Relaxed surfaces of HfCY2N2O2Ca2 (R3m)

Miller indices refer to the conventional cell with roughly a = 3.4 Å, c = 41.3 Å. A slab's termination, or an adsorbate's site, needn't be the most stable one. Unless it was free, the lattice is the bulk crystal's, which may come from another functional.

A (11-20) slab with Ca10Hf2N4Y4O8 beyond the crystal's formula (C4Ca18Hf6N12O16Y12), relaxed in r2SCAN:
68
Lattice="5.882 0 0 1.9607 13.9983 0 0 0 30.5818" pbc="T T F"
Ca 5.968 8.257 7.876
O 5.053 9.723 9.432
Ca 6.699 11.294 9.418
O 1.132 7.269 9.514
Ca 3.022 8.503 9.493
Y 1.739 5.662 10.91
Y 4.137 2.913 10.993
O 1.992 9.921 11.04
Ca 5.869 8.465 11.105
Ca 3.992 11.271 11.065
N 5.824 4.289 11.223
O 3.776 7.152 11.215
N 6.029 12.713 11.275
Hf 7.707 13.856 11.367
N 2.94 4.288 12.528
C 4.884 1.307 12.631
Y 1.003 2.859 12.729
Y 4.806 5.647 12.655
O 6.84 6.984 12.701
N 2.974 12.797 12.698
Ca 2.909 8.512 12.774
O 4.879 9.828 12.779
Ca 6.871 11.195 12.843
Hf 4.98 13.928 12.897
C 1.978 1.3 14.441
Y 3.932 2.807 14.43
N 5.884 4.337 14.446
Y 1.93 5.578 14.434
Hf 0.068 0.094 14.53
O 3.885 7.03 14.49
Ca 5.834 8.466 14.452
O 1.924 9.79 14.484
Ca 3.892 11.272 14.464
N 5.825 12.792 14.469
Hf 3.009 0.094 16.052
C 4.919 1.3 16.14
N 2.943 4.337 16.135
Y 4.871 5.578 16.148
O 6.826 7.03 16.092
Ca 2.893 8.466 16.13
O 4.865 9.79 16.098
Ca 6.833 11.272 16.118
N 2.884 12.792 16.113
Y 0.991 2.807 16.151
Ca 3.93 11.195 17.738
Hf 2.039 13.928 17.684
Ca 5.85 8.512 17.808
O 1.938 9.828 17.802
Y 3.944 2.859 17.853
Y 1.865 5.647 17.927
O 3.899 6.984 17.881
N 5.915 12.797 17.884
C 1.943 1.307 17.95
N 5.881 4.288 18.053
Hf 4.766 13.856 19.215
N 3.088 12.713 19.307
N 2.883 4.289 19.358
O 6.717 7.152 19.367
Ca 2.928 8.465 19.477
O 4.933 9.921 19.542
Ca 6.933 11.271 19.516
Y 1.196 2.913 19.589
Y 4.68 5.662 19.672
O 4.072 7.269 21.067
Ca 5.963 8.503 21.088
O 2.112 9.723 21.15
Ca 3.758 11.294 21.163
Ca 3.027 8.257 22.706

A (11-20) slab with Ca6N2Y6O6 beyond the crystal's formula (C4Ca14Hf4N10O14Y14), relaxed in r2SCAN:
60
Lattice="5.882 0 0 1.9607 13.9983 0 0 0 27.1858" pbc="T T F"
Ca 5.489 8.532 7.544
Y 2.12 5.82 7.7
O 3.843 7.078 8.002
Ca 6.29 11.764 9.114
Y 1.155 2.769 9.331
N 2.852 4.411 9.278
Y 4.889 5.587 9.315
O 1.013 7.011 9.285
Ca 2.896 8.671 9.355
O 4.972 9.811 9.369
N 5.921 4.242 10.947
C 1.871 1.336 11.031
Y 3.914 2.765 11.031
Ca 5.948 8.51 11.007
Y 1.982 5.591 11.057
O 4.008 6.947 11.074
Ca 3.939 11.192 11.096
O 2.068 9.704 11.174
N 6.027 12.701 11.2
Hf 1.959 13.963 11.351
Hf 4.927 13.981 12.588
C 4.876 1.264 12.689
N 2.996 4.278 12.697
Y 4.946 5.546 12.723
O 1.036 6.958 12.736
O 4.949 9.748 12.711
Ca 6.916 11.192 12.75
N 2.977 12.759 12.684
Y 0.988 2.767 12.752
Ca 3.016 8.424 12.777
Y 3.929 2.767 14.434
O 3.977 6.958 14.449
Ca 5.957 8.424 14.409
Ca 3.975 11.192 14.436
C 1.936 1.264 14.497
N 5.937 4.278 14.489
Y 2.005 5.546 14.463
O 2.008 9.748 14.475
N 5.918 12.759 14.502
Hf 1.986 13.981 14.598
Hf 4.9 13.963 15.834
O 5.009 9.704 16.012
N 3.086 12.701 15.985
Y 4.923 5.591 16.129
O 1.067 6.947 16.112
Ca 6.88 11.192 16.09
C 4.812 1.336 16.154
Y 0.973 2.765 16.155
N 2.98 4.242 16.239
Ca 3.007 8.51 16.179
Ca 5.837 8.671 17.831
O 2.031 9.811 17.817
Y 4.096 2.769 17.855
N 5.793 4.411 17.908
Y 1.948 5.587 17.871
O 3.954 7.011 17.901
Ca 3.349 11.764 18.072
O 6.784 7.078 19.184
Y 5.061 5.82 19.486
Ca 2.548 8.532 19.642

A (11-20) slab with Ca2Y4O2 beyond the crystal's formula (C6Ca14Hf6N12O14Y16), relaxed in r2SCAN:
68
Lattice="5.882 0 0 1.9607 13.9983 0 0 0 27.1858" pbc="T T F"
Ca 5.034 8.778 7.286
Y 4.232 2.857 7.657
Y 1.921 5.677 7.674
N 5.932 4.253 7.819
O 3.778 7.053 7.9
N 2.991 4.295 9.152
C 4.828 1.356 9.347
Y 1.034 2.807 9.342
Y 4.929 5.649 9.259
Ca 6.731 11.182 9.264
O 1.066 6.871 9.383
Ca 2.869 8.443 9.401
O 4.943 9.695 9.367
Hf 3.139 0.1 9.62
N 5.955 12.776 10.944
C 1.991 1.23 10.999
N 5.94 4.305 11.032
Ca 5.881 8.445 11.01
O 1.927 9.839 10.988
Ca 3.937 11.207 11.042
Y 3.979 2.839 11.081
Y 2 5.564 11.056
O 3.923 7.038 11.09
Hf 5.883 0.091 11.196
N 2.997 4.326 12.741
Y 4.951 5.593 12.729
O 1.023 7.029 12.731
O 4.897 9.796 12.72
Ca 6.874 11.285 12.731
N 2.938 12.761 12.733
Hf 2.929 0.029 12.813
C 4.95 1.27 12.753
Y 1.029 2.808 12.754
Ca 2.946 8.49 12.761
Hf 5.87 0.029 14.373
C 2.009 1.27 14.433
Y 3.97 2.808 14.431
N 5.938 4.326 14.445
Ca 5.887 8.49 14.425
Y 2.01 5.593 14.457
O 3.964 7.029 14.455
O 1.956 9.796 14.466
Ca 3.933 11.285 14.455
N 5.879 12.761 14.453
Hf 2.942 0.091 15.99
Y 1.038 2.839 16.105
Y 4.941 5.564 16.13
O 6.864 7.038 16.095
Ca 6.878 11.207 16.144
C 4.932 1.23 16.186
N 2.999 4.305 16.154
Ca 2.94 8.445 16.176
O 4.868 9.839 16.198
N 3.014 12.776 16.242
Hf 0.198 0.1 17.565
C 1.887 1.356 17.839
Y 3.975 2.807 17.843
O 4.007 6.871 17.803
Ca 5.81 8.443 17.785
O 2.002 9.695 17.819
Y 1.988 5.649 17.927
Ca 3.79 11.182 17.922
N 5.932 4.295 18.034
O 6.719 7.053 19.286
N 2.991 4.253 19.366
Y 1.291 2.857 19.529
Y 4.862 5.677 19.512
Ca 2.093 8.778 19.899

A (11-20) slab with Ca8Hf2N4Y6O8 beyond the crystal's formula (C4Ca16Hf6N12O16Y14), relaxed in r2SCAN:
68
Lattice="5.882 0 0 1.9607 13.9983 0 0 0 27.1858" pbc="T T F"
Ca 3.07 11.741 7.399
Y 2.21 5.757 7.673
Ca 5.838 8.681 7.652
O 3.912 7.049 7.916
O 1.852 9.961 7.877
O 1.058 7.012 9.222
Y 1.125 2.848 9.273
N 2.893 4.435 9.278
Y 4.945 5.633 9.274
Ca 2.963 8.604 9.285
O 4.979 9.701 9.479
Ca 6.77 11.203 9.465
N 3.034 12.732 9.565
Hf 4.752 13.822 9.654
C 1.96 1.285 10.936
N 5.95 4.256 10.921
Y 3.955 2.806 11.024
N 5.863 12.782 11.039
Y 2.017 5.59 11.051
O 4.014 6.952 11.08
Ca 5.923 8.43 11.076
O 1.958 9.773 11.117
Ca 3.905 11.143 11.1
Hf 2.03 13.908 11.193
C 4.919 1.275 12.73
Y 1.014 2.774 12.721
N 3.011 4.281 12.698
Y 4.963 5.533 12.731
O 1.041 6.974 12.746
Ca 2.977 8.433 12.744
Hf 3.01 0.062 12.824
O 4.922 9.752 12.769
Ca 6.839 11.229 12.79
N 2.882 12.764 12.764
Hf 0.069 0.062 14.362
O 3.982 6.974 14.44
Ca 5.918 8.433 14.442
O 1.981 9.752 14.417
Ca 3.898 11.229 14.396
N 5.823 12.764 14.422
C 1.978 1.275 14.456
Y 3.955 2.774 14.465
N 5.952 4.281 14.487
Y 2.023 5.533 14.455
Hf 4.971 13.908 15.993
Y 4.958 5.59 16.135
O 1.073 6.952 16.106
Ca 2.982 8.43 16.11
O 4.899 9.773 16.069
Ca 6.846 11.143 16.086
N 2.922 12.782 16.147
Y 1.014 2.806 16.161
C 4.901 1.285 16.25
N 3.009 4.256 16.265
Hf 7.693 13.822 17.532
N 5.975 12.732 17.621
O 2.038 9.701 17.707
Ca 3.829 11.203 17.72
Y 4.066 2.848 17.913
N 5.834 4.435 17.908
Y 2.004 5.633 17.911
Ca 5.904 8.604 17.901
O 3.999 7.012 17.964
O 6.853 7.049 19.27
O 4.793 9.961 19.309
Y 5.151 5.757 19.513
Ca 2.897 8.681 19.534
Ca 6.011 11.741 19.787

A (11-20) slab with Ca8Hf2N4Y4O6 beyond the crystal's formula (C4Ca16Hf6N12O14Y12), relaxed in r2SCAN:
64
Lattice="5.882 0 0 1.9607 13.9983 0 0 0 27.1858" pbc="T T F"
Ca 6.155 8.506 7.676
Ca 3.67 11.241 7.721
O 1.961 9.901 7.954
Y 1.241 2.913 9.27
Y 4.766 5.547 9.272
O 4.9 9.857 9.265
Ca 2.927 8.495 9.35
Ca 6.879 11.292 9.398
N 2.929 4.291 9.528
O 6.763 7.164 9.471
N 3.076 12.72 9.591
Hf 4.752 13.848 9.669
N 5.898 4.304 10.834
C 1.948 1.313 10.934
Y 1.911 5.66 10.954
O 3.932 6.969 10.972
Ca 5.857 8.504 11.027
N 5.89 12.806 11.03
Y 3.949 2.843 11.053
O 1.949 9.804 11.104
Ca 3.908 11.184 11.14
Hf 2.037 13.929 11.206
C 4.924 1.3 12.744
Y 1.001 2.81 12.727
N 2.963 4.339 12.747
Y 4.895 5.584 12.745
Hf 3.013 0.09 12.827
O 6.847 7.021 12.783
Ca 2.903 8.466 12.757
O 4.875 9.783 12.767
Ca 6.828 11.261 12.772
N 2.884 12.787 12.769
Hf 0.072 0.09 14.359
C 1.983 1.3 14.442
N 5.904 4.339 14.439
Y 1.954 5.584 14.441
O 3.906 7.021 14.403
Ca 5.844 8.466 14.429
O 1.934 9.783 14.419
Ca 3.887 11.261 14.414
N 5.825 12.787 14.417
Y 3.942 2.81 14.459
Ca 6.849 11.184 16.046
Hf 4.978 13.929 15.98
Y 1.008 2.843 16.133
O 4.89 9.804 16.082
Y 4.852 5.66 16.232
O 0.991 6.969 16.214
Ca 2.916 8.504 16.159
N 2.949 12.806 16.156
C 4.889 1.313 16.251
N 2.957 4.304 16.352
Hf 7.692 13.848 17.517
N 6.017 12.72 17.595
N 5.87 4.291 17.658
O 3.822 7.164 17.715
Ca 5.868 8.495 17.835
Ca 3.938 11.292 17.788
Y 4.182 2.913 17.916
Y 1.825 5.547 17.914
O 1.959 9.857 17.921
O 4.902 9.901 19.232
Ca 3.214 8.506 19.51
Ca 6.611 11.241 19.465

A (11-20) slab with CCa4HfY6O4 beyond the crystal's formula (C6Ca14Hf6N10O14Y16), relaxed in r2SCAN:
66
Lattice="5.882 0 0 1.9607 13.9983 0 0 0 27.1858" pbc="T T F"
Ca 5.234 8.712 7.312
Y 2.101 5.846 7.644
Y 3.989 2.673 7.704
O 3.85 7.06 7.935
N 2.996 4.308 9.123
Y 0.989 2.709 9.342
Y 4.937 5.66 9.331
Ca 6.736 11.227 9.264
C 4.79 1.323 9.375
O 1.099 6.882 9.357
Ca 2.931 8.522 9.4
O 4.991 9.683 9.368
Hf 3.071 0.095 9.628
C 1.946 1.25 11.009
N 5.928 4.303 10.987
Y 1.996 5.546 11.032
O 3.966 7.01 11.046
Ca 5.921 8.454 11.022
O 1.954 9.829 11.008
N 5.913 12.767 10.958
Y 3.953 2.842 11.075
Ca 3.939 11.216 11.065
Hf 5.834 0.084 11.2
Y 1.004 2.811 12.747
N 2.982 4.327 12.74
Y 4.948 5.588 12.74
O 1.031 7.023 12.735
O 4.908 9.781 12.724
Ca 6.868 11.283 12.731
N 2.915 12.761 12.745
Hf 2.899 0.033 12.817
C 4.918 1.275 12.754
Ca 2.962 8.477 12.761
Hf 5.84 0.033 14.369
C 1.977 1.275 14.432
Y 3.945 2.811 14.438
N 5.923 4.327 14.446
Y 2.007 5.588 14.445
Ca 5.903 8.477 14.425
N 5.856 12.761 14.441
O 3.972 7.023 14.451
O 1.967 9.781 14.462
Ca 3.927 11.283 14.454
Hf 2.893 0.084 15.986
Y 1.012 2.842 16.111
O 1.025 7.01 16.14
Ca 6.88 11.216 16.121
C 4.887 1.25 16.177
N 2.987 4.303 16.199
Y 4.937 5.546 16.154
Ca 2.98 8.454 16.163
O 4.895 9.829 16.178
N 2.972 12.767 16.228
Hf 0.13 0.095 17.558
C 1.849 1.323 17.811
Y 3.93 2.709 17.843
O 4.04 6.882 17.829
Ca 5.872 8.522 17.786
O 2.05 9.683 17.817
Y 1.996 5.66 17.855
Ca 3.795 11.227 17.922
N 5.937 4.308 18.063
O 6.791 7.06 19.251
Y 1.048 2.673 19.482
Y 5.042 5.846 19.542
Ca 2.293 8.712 19.874
